Relaxed structures from a DFT study of the Si vacancy at the C core of the basal 30° Shockley partial in SiC (P63mc)

They can include metastable forms and reference structures, such as a clean host or a free molecule. Learned potentials proposed many of the starting structures, and made any amorphous part.

The defect in the dipole's cell (C448Si447), relaxed in r2SCAN:
895
Lattice="19.1785 -20.1684 -0.681 18.2296 20.1684 0.7312 0 0 12.3107" pbc="T T T"
Si 20.811 -2.198 0.134
C 15.351 -0.329 0.068
Si 11.751 0.22 0.066
C 17.277 -17.956 0.193
Si 20.851 -17.338 0.196
C 20.893 -5.352 0.244
Si 19.1 -4.727 0.23
C 19.044 -2.831 0.158
C 24.429 -2.8 0.187
Si 15.469 -2.217 0.187
Si 26.206 -2.136 0.199
C 15.557 -15.431 0.287
C 20.899 -15.446 0.251
Si 19.122 -14.811 0.262
C 19.146 -12.914 0.293
C 24.509 -12.935 0.32
Si 15.587 -12.283 0.326
Si 20.931 -12.292 0.294
C 15.591 -10.396 0.325
C 20.934 -10.399 0.305
Si 17.368 -9.768 0.304
Si 22.716 -9.766 0.327
C 17.356 -7.874 0.286
C 22.705 -7.863 0.32
Si 15.576 -7.252 0.301
Si 20.917 -7.244 0.286
C 15.55 -5.366 0.272
Si 13.769 -4.741 0.312
Si 24.471 -4.696 0.281
C 13.712 -2.847 0.266
C 13.807 -12.898 0.366
C 10.258 -10.381 0.429
C 26.29 -10.408 0.39
Si 12.035 -9.762 0.377
C 12.029 -7.875 0.359
Si 10.252 -7.264 0.417
Si 26.285 -7.213 0.396
C 10.246 -5.379 0.427
C 26.279 -5.3 0.362
Si 28.072 -9.771 0.457
C 28.067 -7.858 0.481
Si 8.479 -4.756 0.496
Si 29.895 -4.698 0.546
C 8.48 -2.848 0.541
Si 10.231 -2.255 0.464
C 31.673 -5.35 0.599
C 29.94 -2.8 0.606
Si 5.025 -2.213 0.64
C 3.239 -2.837 0.66
Si 31.755 -2.19 0.692
C 5.157 -0.322 0.714
C 31.881 -0.295 0.838
Si 8.711 0.235 0.758
Si 3.371 0.309 0.757
Si 35.429 0.322 0.837
Si 30.144 0.346 0.912
C 3.448 2.197 0.874
C 8.895 2.099 1.044
C 30.204 2.245 1.027
Si 7.063 2.774 0.958
Si 33.745 2.847 0.963
C 7.107 4.671 1.01
Si 5.313 5.328 0.972
Si 7.116 7.855 1.047
Si 28.481 2.975 1.144
Si 10.702 5.295 1.139
Si 32.021 5.379 1.071
C 10.693 7.208 1.134
C 28.492 4.831 1.165
Si 26.712 5.425 1.242
C 26.71 7.303 1.233
Si 12.474 7.852 1.212
Si 28.489 7.912 1.174
C 12.466 9.752 1.221
Si 24.928 10.407 1.228
C 24.931 12.291 1.221
C 24.997 2.254 1.318
C 12.495 4.669 1.262
C 23.182 4.755 1.324
Si 16.077 5.349 1.331
Si 21.405 5.375 1.344
C 16.053 7.245 1.287
C 21.385 7.267 1.311
Si 17.829 7.877 1.307
Si 23.156 7.901 1.286
C 17.819 9.766 1.295
C 23.152 9.781 1.267
Si 14.249 10.39 1.265
Si 19.598 10.402 1.294
C 14.254 12.291 1.284
C 19.604 12.295 1.3
Si 12.473 12.923 1.251
Si 17.829 12.917 1.309
Si 23.161 12.919 1.266
C 17.854 14.807 1.339
C 23.182 14.806 1.294
Si 16.083 15.44 1.34
Si 21.417 15.438 1.334
Si 25.07 0.354 1.439
C 14.333 2.185 1.427
C 19.7 2.216 1.429
Si 12.52 2.769 1.37
Si 17.913 2.837 1.428
Si 23.222 2.867 1.373
C 17.864 4.726 1.36
C 16.136 17.336 1.401
Si 17.928 17.966 1.416
C 23.338 -0.296 1.527
Si 19.795 0.321 1.531
C 18.012 19.86 1.492
C 18.04 -0.32 1.566
Si 14.43 0.297 1.589
C 19.942 -17.96 1.72
Si 18.175 -17.329 1.74
C 16.38 -2.841 1.727
C 21.724 -2.821 1.696
Si 18.139 -2.208 1.683
Si 23.497 -2.181 1.691
C 12.629 -0.364 1.681
C 18.222 -15.438 1.795
Si 16.452 -14.803 1.825
Si 21.799 -14.817 1.801
C 21.823 -12.917 1.832
Si 18.255 -12.289 1.836
C 18.26 -10.399 1.841
Si 20.04 -9.768 1.841
C 14.693 -7.875 1.849
C 20.028 -7.871 1.827
Si 18.245 -7.251 1.818
C 18.219 -5.361 1.781
C 23.579 -5.335 1.822
Si 16.434 -4.735 1.793
Si 21.779 -4.717 1.777
C 27.205 -2.721 1.819
Si 12.829 -2.242 1.82
C 16.474 -12.909 1.856
Si 12.925 -12.269 1.915
Si 23.611 -12.298 1.856
C 12.927 -10.39 1.907
C 23.612 -10.399 1.873
Si 14.702 -9.766 1.869
Si 25.395 -9.763 1.919
C 25.388 -7.85 1.924
Si 12.913 -7.26 1.887
Si 23.597 -7.232 1.864
C 12.893 -5.373 1.871
Si 27.19 -4.655 1.907
Si 9.365 -9.765 1.975
C 9.364 -7.885 1.961
Si 7.59 -7.265 2.019
Si 28.966 -7.225 2.038
C 7.599 -5.385 2.04
Si 11.114 -4.762 1.959
C 11.075 -2.844 1.994
C 28.975 -5.318 2.054
Si 5.835 -4.745 2.107
Si 7.641 -2.256 2.137
Si 29.052 -2.158 2.147
Si 32.582 -4.721 2.162
C 5.869 -2.855 2.168
C 32.633 -2.824 2.229
Si 2.359 -2.207 2.21
C 7.791 -0.368 2.236
Si 34.434 -2.199 2.267
C 2.445 -0.312 2.276
Si 0.683 0.318 2.308
Si 6.011 0.293 2.295
Si 27.634 0.552 2.35
C 34.524 -0.304 2.364
Si 32.766 0.332 2.403
Si 4.351 2.819 2.438
C 29.274 -0.291 2.457
C 6.134 2.174 2.459
C 32.849 2.222 2.497
C 4.402 4.711 2.494
Si 31.096 2.864 2.568
C 9.799 4.649 2.646
C 31.128 4.754 2.616
Si 8.007 5.307 2.575
C 8.012 7.218 2.593
C 27.62 2.371 2.707
Si 9.799 2.739 2.664
Si 29.372 5.423 2.696
C 29.378 7.301 2.705
Si 9.795 7.848 2.663
C 9.789 9.753 2.686
Si 25.852 2.92 2.827
C 25.828 4.794 2.8
Si 13.396 5.325 2.805
Si 24.055 5.4 2.847
C 13.375 7.227 2.765
C 24.045 7.285 2.822
Si 15.155 7.866 2.814
Si 20.495 7.887 2.848
Si 25.819 7.909 2.778
C 15.144 9.759 2.81
C 20.487 9.773 2.831
C 25.817 9.784 2.759
Si 11.57 10.392 2.75
Si 16.926 10.396 2.831
Si 22.264 10.407 2.809
C 11.57 12.3 2.776
C 16.932 12.292 2.843
C 22.27 12.296 2.808
Si 15.154 12.917 2.833
Si 20.497 12.919 2.838
C 11.613 2.133 2.912
C 22.353 2.231 2.932
C 15.191 4.712 2.87
C 20.527 4.737 2.895
Si 18.746 5.362 2.892
C 18.722 7.256 2.852
C 15.179 14.809 2.863
C 20.52 14.805 2.867
Si 18.752 15.439 2.887
C 18.802 17.333 2.943
C 26.051 -0.246 2.992
Si 22.44 0.336 3.046
C 17.034 2.207 2.977
Si 15.237 2.824 2.953
Si 20.574 2.849 2.953
C 15.389 -0.333 3.122
C 20.69 -0.31 3.091
Si 17.139 0.312 3.084
C 19.041 -2.831 3.238
Si 20.808 -2.198 3.213
C 17.275 -17.954 3.27
Si 20.842 -17.333 3.275
C 20.893 -15.441 3.33
Si 19.119 -14.808 3.34
C 15.561 -5.373 3.348
C 20.892 -5.353 3.323
Si 19.1 -4.727 3.309
C 13.744 -2.866 3.336
C 24.444 -2.787 3.264
Si 15.488 -2.22 3.258
Si 26.234 -2.117 3.283
Si 11.776 0.251 3.295
C 15.557 -15.431 3.364
C 13.808 -12.899 3.443
C 19.144 -12.912 3.371
C 24.503 -12.926 3.397
Si 15.587 -12.285 3.403
Si 20.929 -12.29 3.372
C 15.593 -10.4 3.402
C 20.933 -10.398 3.383
Si 17.37 -9.77 3.382
Si 22.715 -9.765 3.405
C 12.033 -7.887 3.436
C 17.361 -7.877 3.363
C 22.704 -7.863 3.399
Si 15.582 -7.258 3.379
Si 20.916 -7.244 3.365
C 26.281 -5.3 3.438
Si 13.782 -4.757 3.389
Si 24.477 -4.69 3.358
C 10.256 -10.383 3.507
C 26.29 -10.406 3.468
Si 12.037 -9.769 3.454
Si 28.072 -9.77 3.535
Si 10.252 -7.284 3.491
Si 26.285 -7.213 3.473
C 10.246 -5.415 3.5
C 28.067 -7.857 3.559
Si 8.473 -4.789 3.587
Si 29.894 -4.699 3.629
C 8.471 -2.92 3.642
Si 10.222 -2.318 3.621
C 31.673 -5.35 3.678
C 3.216 -2.844 3.737
C 29.936 -2.802 3.696
Si 4.992 -2.22 3.725
Si 31.75 -2.186 3.777
C 5.069 -0.327 3.793
Si 3.325 0.312 3.835
C 31.863 -0.291 3.935
Si 8.587 0.27 3.857
Si 35.429 0.323 3.913
Si 30.104 0.354 4.007
C 3.432 2.202 3.952
Si 7.04 2.8 4.044
Si 33.745 2.848 4.04
C 8.818 2.142 4.109
C 30.207 2.243 4.112
C 7.087 4.693 4.087
Si 5.304 5.341 4.051
Si 32.022 5.378 4.149
Si 7.114 7.857 4.126
C 10.212 -0.508 4.153
Si 28.476 2.93 4.231
C 28.488 4.806 4.247
Si 10.703 5.298 4.216
C 10.693 7.211 4.212
C 12.506 4.689 4.337
Si 26.714 5.419 4.321
C 26.711 7.299 4.311
Si 12.474 7.853 4.289
Si 28.488 7.912 4.252
C 12.466 9.753 4.298
C 23.151 9.78 4.343
Si 14.25 10.391 4.343
Si 24.927 10.404 4.304
C 24.93 12.286 4.296
Si 12.473 12.923 4.329
Si 23.159 12.912 4.345
C 24.996 2.263 4.392
Si 12.542 2.798 4.435
Si 23.222 2.867 4.449
C 17.864 4.726 4.438
C 23.182 4.756 4.401
Si 16.077 5.35 4.409
Si 21.404 5.375 4.422
C 16.052 7.246 4.365
C 21.384 7.267 4.389
Si 17.828 7.877 4.385
Si 23.155 7.9 4.363
C 17.819 9.766 4.372
Si 19.598 10.401 4.371
C 14.254 12.292 4.362
C 19.605 12.294 4.377
Si 17.829 12.917 4.387
C 17.854 14.806 4.417
C 23.173 14.793 4.372
Si 16.083 15.44 4.417
Si 21.409 15.433 4.412
Si 25.109 0.371 4.499
C 14.359 2.194 4.498
C 19.701 2.217 4.508
Si 17.914 2.837 4.506
C 16.135 17.335 4.477
Si 17.926 17.966 4.492
C 23.357 -0.288 4.588
Si 19.791 0.322 4.613
C 18.009 19.861 4.566
C 12.843 -0.365 4.735
C 18.034 -0.318 4.652
Si 14.531 0.301 4.657
C 19.937 -17.957 4.8
Si 18.173 -17.327 4.819
C 16.379 -2.839 4.811
C 21.727 -2.818 4.771
Si 18.138 -2.206 4.765
Si 23.501 -2.173 4.763
C 18.22 -15.437 4.874
Si 16.45 -14.803 4.905
Si 21.795 -14.813 4.88
C 16.472 -12.908 4.935
C 21.821 -12.914 4.91
Si 18.254 -12.288 4.916
Si 23.609 -12.297 4.935
C 18.26 -10.399 4.921
Si 14.708 -9.773 4.947
Si 20.04 -9.768 4.92
C 14.705 -7.889 4.927
C 20.028 -7.871 4.906
Si 18.245 -7.251 4.897
Si 23.597 -7.232 4.941
C 12.927 -5.415 4.947
C 18.219 -5.361 4.86
C 23.58 -5.335 4.897
Si 16.433 -4.734 4.873
Si 21.78 -4.716 4.854
C 27.196 -2.731 4.9
Si 12.868 -2.258 4.881
Si 12.926 -12.27 4.993
C 12.929 -10.392 4.987
C 23.612 -10.398 4.952
Si 25.395 -9.763 4.998
C 9.365 -7.887 5.045
C 25.388 -7.849 5.002
Si 12.93 -7.282 4.964
Si 11.152 -4.835 5.026
Si 27.188 -4.658 4.985
C 11.168 -3.008 5.03
Si 9.366 -9.766 5.056
Si 7.586 -7.278 5.101
Si 28.965 -7.226 5.116
C 7.586 -5.412 5.12
C 28.973 -5.322 5.133
Si 5.826 -4.755 5.184
Si 32.585 -4.722 5.239
C 5.838 -2.871 5.241
Si 7.596 -2.249 5.196
Si 29.023 -2.147 5.226
C 32.639 -2.826 5.305
Si 2.349 -2.206 5.293
Si 34.438 -2.199 5.344
C 7.606 -0.361 5.251
C 2.423 -0.312 5.362
C 34.534 -0.304 5.441
Si 0.672 0.32 5.391
Si 5.924 0.292 5.377
C 29.162 -0.26 5.518
Si 32.779 0.333 5.472
C 6.105 2.182 5.537
Si 4.34 2.827 5.519
C 32.853 2.223 5.575
Si 31.1 2.866 5.642
C 4.393 4.718 5.571
Si 8.006 5.305 5.649
Si 9.798 2.729 5.715
C 9.799 4.646 5.718
C 31.13 4.756 5.694
C 8.011 7.218 5.67
Si 9.794 7.844 5.742
C 27.591 2.375 5.781
Si 29.374 5.425 5.766
C 13.375 7.232 5.845
C 29.378 7.302 5.78
C 9.789 9.751 5.765
C 25.816 9.783 5.837
Si 11.571 10.39 5.828
C 10.233 -0.513 5.887
Si 25.837 2.931 5.902
C 25.823 4.801 5.88
Si 13.396 5.332 5.885
Si 24.051 5.403 5.924
C 18.721 7.256 5.931
C 24.043 7.287 5.9
Si 15.155 7.867 5.893
Si 20.494 7.886 5.926
Si 25.818 7.908 5.855
C 15.145 9.76 5.888
C 20.487 9.772 5.909
Si 16.927 10.396 5.909
Si 22.263 10.404 5.888
C 11.57 12.299 5.854
C 16.934 12.292 5.922
C 22.269 12.291 5.887
Si 15.154 12.916 5.911
Si 20.497 12.917 5.917
C 15.181 14.808 5.942
C 20.517 14.802 5.946
C 25.945 -0.283 6.048
C 11.642 2.158 5.958
C 22.357 2.231 6.01
Si 15.24 2.828 6.031
Si 20.576 2.848 6.032
C 15.191 4.716 5.951
C 20.527 4.737 5.973
Si 18.745 5.362 5.97
Si 18.75 15.438 5.966
C 18.795 17.331 6.022
Si 22.451 0.337 6.116
Si 27.589 0.555 6.143
C 17.036 2.209 6.058
C 15.393 -0.325 6.234
C 20.698 -0.309 6.168
Si 11.856 0.268 6.181
Si 17.141 0.315 6.184
C 19.044 -2.83 6.317
C 24.428 -2.799 6.343
Si 15.485 -2.213 6.348
Si 20.811 -2.197 6.291
C 17.276 -17.955 6.35
Si 20.843 -17.332 6.355
C 15.556 -15.431 6.444
C 20.893 -15.441 6.409
Si 19.119 -14.808 6.419
C 19.144 -12.912 6.45
C 17.36 -7.876 6.443
Si 20.917 -7.244 6.443
C 15.558 -5.369 6.429
C 20.893 -5.352 6.401
Si 19.1 -4.726 6.388
Si 24.471 -4.696 6.437
C 13.737 -2.854 6.432
Si 26.206 -2.136 6.354
C 13.807 -12.898 6.523
C 24.506 -12.933 6.474
Si 15.587 -12.284 6.484
Si 20.93 -12.292 6.452
C 15.592 -10.399 6.484
C 20.934 -10.399 6.463
C 26.29 -10.408 6.546
Si 12.037 -9.769 6.534
Si 17.369 -9.769 6.461
Si 22.716 -9.766 6.485
C 12.034 -7.887 6.515
C 22.705 -7.863 6.477
Si 15.58 -7.255 6.457
C 26.279 -5.3 6.517
Si 13.777 -4.747 6.469
Si 10.234 -2.311 6.492
C 10.257 -10.384 6.587
Si 28.072 -9.772 6.613
C 28.067 -7.858 6.637
Si 10.255 -7.279 6.578
Si 26.284 -7.213 6.552
C 10.252 -5.412 6.583
Si 8.479 -4.789 6.641
Si 29.895 -4.698 6.702
C 8.49 -2.935 6.663
C 31.674 -5.35 6.755
C 3.212 -2.846 6.815
C 29.94 -2.8 6.762
Si 4.989 -2.215 6.805
Si 31.756 -2.19 6.847
Si 8.624 0.207 6.756
C 5.036 -0.326 6.893
Si 3.317 0.312 6.925
C 31.883 -0.295 6.994
Si 35.428 0.323 6.996
C 3.429 2.203 7.034
Si 30.145 0.346 7.067
Si 7.063 2.768 7.109
Si 33.745 2.848 7.12
Si 5.312 5.329 7.126
C 8.852 2.089 7.167
C 30.205 2.245 7.183
C 7.097 4.675 7.159
Si 32.021 5.378 7.228
Si 7.115 7.853 7.204
Si 28.482 2.974 7.3
C 28.492 4.831 7.321
Si 10.694 5.279 7.296
C 10.688 7.199 7.293
Si 28.489 7.91 7.331
C 12.502 4.692 7.416
Si 26.711 5.424 7.398
C 16.052 7.247 7.444
C 26.709 7.302 7.389
Si 12.471 7.848 7.369
Si 23.154 7.9 7.442
C 12.465 9.75 7.377
C 23.15 9.779 7.423
Si 14.249 10.389 7.421
Si 19.598 10.401 7.45
Si 24.927 10.403 7.385
C 14.254 12.29 7.44
C 24.929 12.282 7.38
Si 12.473 12.923 7.407
Si 23.158 12.909 7.424
C 24.997 2.254 7.473
Si 12.536 2.804 7.498
Si 23.221 2.867 7.53
C 17.863 4.727 7.518
C 23.182 4.755 7.48
Si 16.076 5.351 7.488
Si 21.404 5.374 7.5
C 21.384 7.266 7.467
Si 17.828 7.878 7.463
C 17.819 9.766 7.45
C 19.605 12.294 7.457
Si 17.829 12.917 7.466
C 17.855 14.806 7.497
C 23.17 14.785 7.452
Si 16.083 15.44 7.496
Si 21.409 15.433 7.491
Si 25.07 0.354 7.594
C 14.346 2.198 7.574
C 19.701 2.217 7.587
Si 17.914 2.838 7.586
C 16.135 17.335 7.558
Si 17.927 17.965 7.575
C 18.043 -0.318 7.735
C 23.338 -0.296 7.684
Si 14.446 0.308 7.738
Si 19.796 0.322 7.694
C 18.01 19.861 7.655
Si 18.14 -2.206 7.845
Si 23.497 -2.18 7.847
C 12.67 -0.331 7.811
C 19.941 -17.96 7.88
Si 18.176 -17.329 7.898
C 18.219 -5.36 7.939
Si 21.779 -4.717 7.933
C 16.381 -2.839 7.892
C 21.724 -2.821 7.853
C 18.221 -15.438 7.952
Si 16.452 -14.803 7.983
Si 21.804 -14.822 7.957
C 16.474 -12.909 8.014
C 21.825 -12.921 7.988
Si 18.255 -12.288 7.994
Si 23.614 -12.304 8.012
C 18.26 -10.399 7.999
C 23.613 -10.403 8.03
Si 14.701 -9.764 8.025
Si 20.039 -9.768 7.998
C 14.69 -7.872 8.005
C 20.028 -7.871 7.984
Si 12.909 -7.252 8.04
Si 18.244 -7.25 7.975
Si 23.597 -7.232 8.02
C 12.886 -5.363 8.024
C 23.579 -5.335 7.978
Si 16.433 -4.733 7.951
C 27.205 -2.721 7.974
Si 12.813 -2.212 7.954
Si 12.925 -12.269 8.073
C 12.927 -10.389 8.066
Si 9.366 -9.763 8.135
Si 25.396 -9.765 8.075
C 9.365 -7.885 8.125
C 25.387 -7.851 8.08
Si 11.105 -4.728 8.103
Si 27.19 -4.655 8.062
C 11.055 -2.8 8.112
C 7.704 -0.469 8.141
Si 7.589 -7.268 8.178
Si 28.966 -7.225 8.193
C 7.595 -5.398 8.196
C 28.975 -5.318 8.21
Si 7.623 -2.242 8.205
Si 5.829 -4.753 8.256
Si 32.583 -4.721 8.318
C 5.851 -2.884 8.309
Si 29.052 -2.158 8.302
C 32.634 -2.824 8.386
Si 2.359 -2.208 8.372
Si 34.435 -2.199 8.424
Si 6.086 0.25 8.406
C 2.438 -0.314 8.459
C 34.525 -0.304 8.523
Si 0.683 0.318 8.478
Si 27.635 0.551 8.505
C 29.275 -0.291 8.612
Si 32.766 0.331 8.56
C 6.147 2.154 8.609
Si 4.369 2.804 8.588
C 4.407 4.702 8.648
C 32.849 2.222 8.654
Si 31.096 2.864 8.724
Si 8.009 5.288 8.723
C 8.012 7.207 8.748
Si 9.788 2.661 8.792
C 9.787 4.604 8.806
C 31.128 4.754 8.773
Si 9.792 7.842 8.818
C 9.788 9.75 8.842
C 27.62 2.371 8.863
Si 29.372 5.423 8.852
C 13.375 7.227 8.925
C 29.378 7.301 8.862
Si 25.819 7.909 8.935
C 25.817 9.784 8.917
Si 11.569 10.389 8.906
C 11.57 12.298 8.931
C 11.634 2.177 9.032
Si 25.852 2.92 8.983
C 15.188 4.713 9.03
C 25.828 4.794 8.956
Si 13.393 5.325 8.964
Si 18.745 5.362 9.049
Si 24.055 5.4 9.002
C 18.721 7.256 9.009
C 24.045 7.285 8.978
Si 15.154 7.865 8.972
Si 20.494 7.887 9.004
C 15.144 9.758 8.966
C 20.487 9.772 8.987
Si 16.926 10.395 8.987
Si 22.264 10.406 8.967
C 16.933 12.292 9
C 22.27 12.294 8.97
Si 15.154 12.916 8.989
Si 20.498 12.918 8.997
C 15.179 14.808 9.02
C 20.52 14.803 9.028
Si 18.753 15.438 9.045
C 26.052 -0.246 9.147
C 17.028 2.207 9.135
C 22.353 2.231 9.088
Si 15.231 2.825 9.108
Si 20.573 2.849 9.111
C 20.526 4.737 9.052
C 18.801 17.332 9.104
Si 22.44 0.336 9.204
C 15.362 -0.327 9.293
C 20.691 -0.31 9.25
Si 11.726 0.319 9.323
Si 17.124 0.313 9.25
C 17.276 -17.955 9.427
Si 20.855 -17.34 9.429
C 19.042 -2.831 9.397
C 24.445 -2.787 9.419
Si 15.471 -2.215 9.416
Si 20.808 -2.198 9.371
Si 26.234 -2.117 9.438
C 15.557 -15.431 9.521
C 20.9 -15.447 9.486
Si 19.123 -14.811 9.495
C 19.147 -12.914 9.527
Si 20.932 -12.294 9.528
C 20.934 -10.4 9.539
Si 17.368 -9.767 9.538
C 17.356 -7.873 9.519
Si 15.575 -7.251 9.533
Si 20.916 -7.244 9.521
C 15.55 -5.364 9.504
C 20.892 -5.353 9.479
Si 13.768 -4.738 9.54
Si 19.099 -4.726 9.466
Si 24.477 -4.69 9.514
C 13.715 -2.848 9.49
C 13.808 -12.898 9.6
C 24.512 -12.943 9.552
Si 15.587 -12.282 9.56
C 15.59 -10.395 9.56
C 26.291 -10.41 9.623
Si 12.035 -9.761 9.61
Si 22.716 -9.768 9.561
C 12.029 -7.874 9.592
C 22.704 -7.865 9.555
Si 10.253 -7.258 9.647
Si 26.285 -7.214 9.628
C 26.281 -5.3 9.593
C 10.257 -10.38 9.664
Si 28.072 -9.772 9.689
C 28.067 -7.858 9.714
C 10.245 -5.375 9.656
Si 8.471 -4.762 9.725
Si 10.147 -2.185 9.703
C 31.672 -5.351 9.833
Si 29.894 -4.7 9.784
C 8.457 -2.898 9.755
C 3.236 -2.839 9.896
C 29.936 -2.802 9.852
Si 5.025 -2.217 9.866
Si 31.75 -2.186 9.932
C 10.048 -0.297 9.885
C 5.151 -0.329 9.957
Si 3.378 0.305 9.997
C 31.862 -0.291 10.09
Si 35.431 0.322 10.073
C 3.451 2.195 10.109
Si 30.104 0.354 10.163
Si 7.085 2.729 10.181
Si 33.745 2.848 10.196
C 7.118 4.646 10.239
Si 5.323 5.314 10.201
C 8.897 1.986 10.322
C 30.207 2.243 10.267
Si 32.022 5.379 10.305
Si 7.117 7.851 10.279
C 8.98 0.424 10.414
Si 28.476 2.931 10.387
C 28.488 4.807 10.403
Si 10.696 5.283 10.364
C 10.69 7.201 10.365
Si 12.472 7.848 10.446
Si 28.488 7.914 10.409
C 24.997 2.264 10.547
C 12.498 4.679 10.502
Si 26.714 5.419 10.476
C 16.052 7.245 10.522
C 21.385 7.267 10.545
C 26.711 7.3 10.467
Si 17.828 7.877 10.541
Si 23.156 7.901 10.519
C 12.465 9.75 10.454
C 17.818 9.766 10.528
C 23.152 9.781 10.501
Si 14.249 10.389 10.498
Si 19.598 10.401 10.527
Si 24.928 10.408 10.463
C 14.253 12.29 10.518
C 19.605 12.294 10.535
C 24.932 12.29 10.458
Si 12.472 12.922 10.484
Si 17.829 12.917 10.543
Si 23.161 12.916 10.506
C 23.181 14.796 10.537
Si 12.527 2.786 10.581
Si 23.223 2.868 10.604
C 17.862 4.725 10.595
C 23.182 4.756 10.557
Si 16.075 5.348 10.566
Si 21.405 5.376 10.577
C 17.855 14.806 10.574
Si 16.084 15.44 10.574
Si 21.418 15.437 10.569
C 16.137 17.335 10.635
C 23.358 -0.288 10.744
Si 25.11 0.371 10.655
C 14.337 2.189 10.656
C 19.697 2.216 10.665
Si 17.909 2.836 10.663
Si 17.929 17.965 10.652
C 18.012 19.86 10.733
C 18.025 -0.319 10.81
Si 14.457 0.299 10.815
Si 19.786 0.321 10.77
C 21.729 -2.819 10.927
Si 18.132 -2.207 10.92
Si 23.502 -2.173 10.919
C 12.7 -0.357 10.87
C 19.947 -17.962 10.955
Si 18.178 -17.331 10.974
C 18.223 -15.44 11.029
Si 21.804 -14.82 11.033
C 18.215 -5.36 11.016
Si 16.427 -4.732 11.027
Si 21.781 -4.716 11.009
C 16.368 -2.837 10.965
Si 12.829 -2.233 11.025
Si 16.452 -14.803 11.059
C 16.474 -12.908 11.09
C 21.826 -12.92 11.065
Si 12.925 -12.266 11.149
Si 18.256 -12.289 11.07
Si 23.615 -12.305 11.088
C 12.926 -10.386 11.142
C 18.259 -10.399 11.075
C 23.614 -10.404 11.106
Si 14.702 -9.763 11.102
Si 20.039 -9.768 11.074
C 14.691 -7.872 11.082
C 20.026 -7.871 11.06
Si 12.912 -7.254 11.118
Si 18.242 -7.249 11.052
Si 23.597 -7.232 11.096
C 12.892 -5.368 11.102
C 23.58 -5.335 11.052
Si 27.188 -4.658 11.14
C 27.196 -2.731 11.055
Si 9.367 -9.758 11.21
Si 25.396 -9.765 11.151
C 9.367 -7.873 11.198
C 25.388 -7.85 11.157
Si 11.114 -4.75 11.184
C 11.079 -2.848 11.198
Si 7.591 -7.261 11.257
Si 28.965 -7.227 11.271
C 7.602 -5.382 11.279
C 28.973 -5.322 11.288
Si 5.848 -4.731 11.336
Si 7.678 -2.197 11.296
Si 32.584 -4.723 11.394
C 5.895 -2.828 11.394
Si 2.367 -2.206 11.446
Si 29.022 -2.147 11.381
C 7.95 -0.254 11.381
C 32.639 -2.827 11.461
Si 34.437 -2.199 11.499
C 2.461 -0.312 11.522
Si 0.693 0.317 11.548
Si 6.078 0.31 11.492
C 34.531 -0.304 11.597
Si 32.778 0.333 11.628
C 29.162 -0.261 11.673
C 6.144 2.178 11.692
C 32.852 2.223 11.73
Si 4.36 2.816 11.666
C 4.408 4.706 11.726
Si 31.1 2.866 11.798
C 31.13 4.756 11.849
Si 8.01 5.295 11.8
C 8.011 7.21 11.825
C 27.591 2.375 11.936
Si 9.811 2.743 11.884
C 9.801 4.644 11.879
Si 29.374 5.426 11.921
C 29.379 7.303 11.935
Si 9.794 7.842 11.894
C 9.788 9.75 11.919
C 25.823 4.801 12.035
Si 13.391 5.322 12.044
C 13.374 7.225 12.002
Si 15.154 7.865 12.049
Si 25.82 7.911 12.011
C 15.144 9.758 12.043
C 25.819 9.787 11.993
Si 11.57 10.39 11.983
Si 22.264 10.407 12.044
C 11.569 12.298 12.009
C 22.27 12.295 12.046
C 11.605 2.115 12.131
Si 25.837 2.931 12.057
C 15.186 4.71 12.108
C 20.528 4.737 12.128
Si 18.746 5.362 12.125
Si 24.052 5.404 12.08
C 18.722 7.256 12.086
C 24.044 7.288 12.056
Si 20.495 7.887 12.081
C 20.487 9.773 12.065
Si 16.926 10.395 12.064
C 16.932 12.291 12.077
Si 15.154 12.916 12.066
Si 20.498 12.92 12.073
C 15.18 14.808 12.097
C 20.522 14.807 12.103
Si 18.755 15.439 12.122
C 25.945 -0.283 12.204
C 17.024 2.206 12.214
C 22.357 2.231 12.164
Si 15.226 2.821 12.189
Si 20.575 2.848 12.187
C 18.807 17.334 12.179
C 20.699 -0.31 12.32
Si 17.118 0.312 12.333
Si 22.451 0.337 12.27
Si 27.589 0.555 12.299
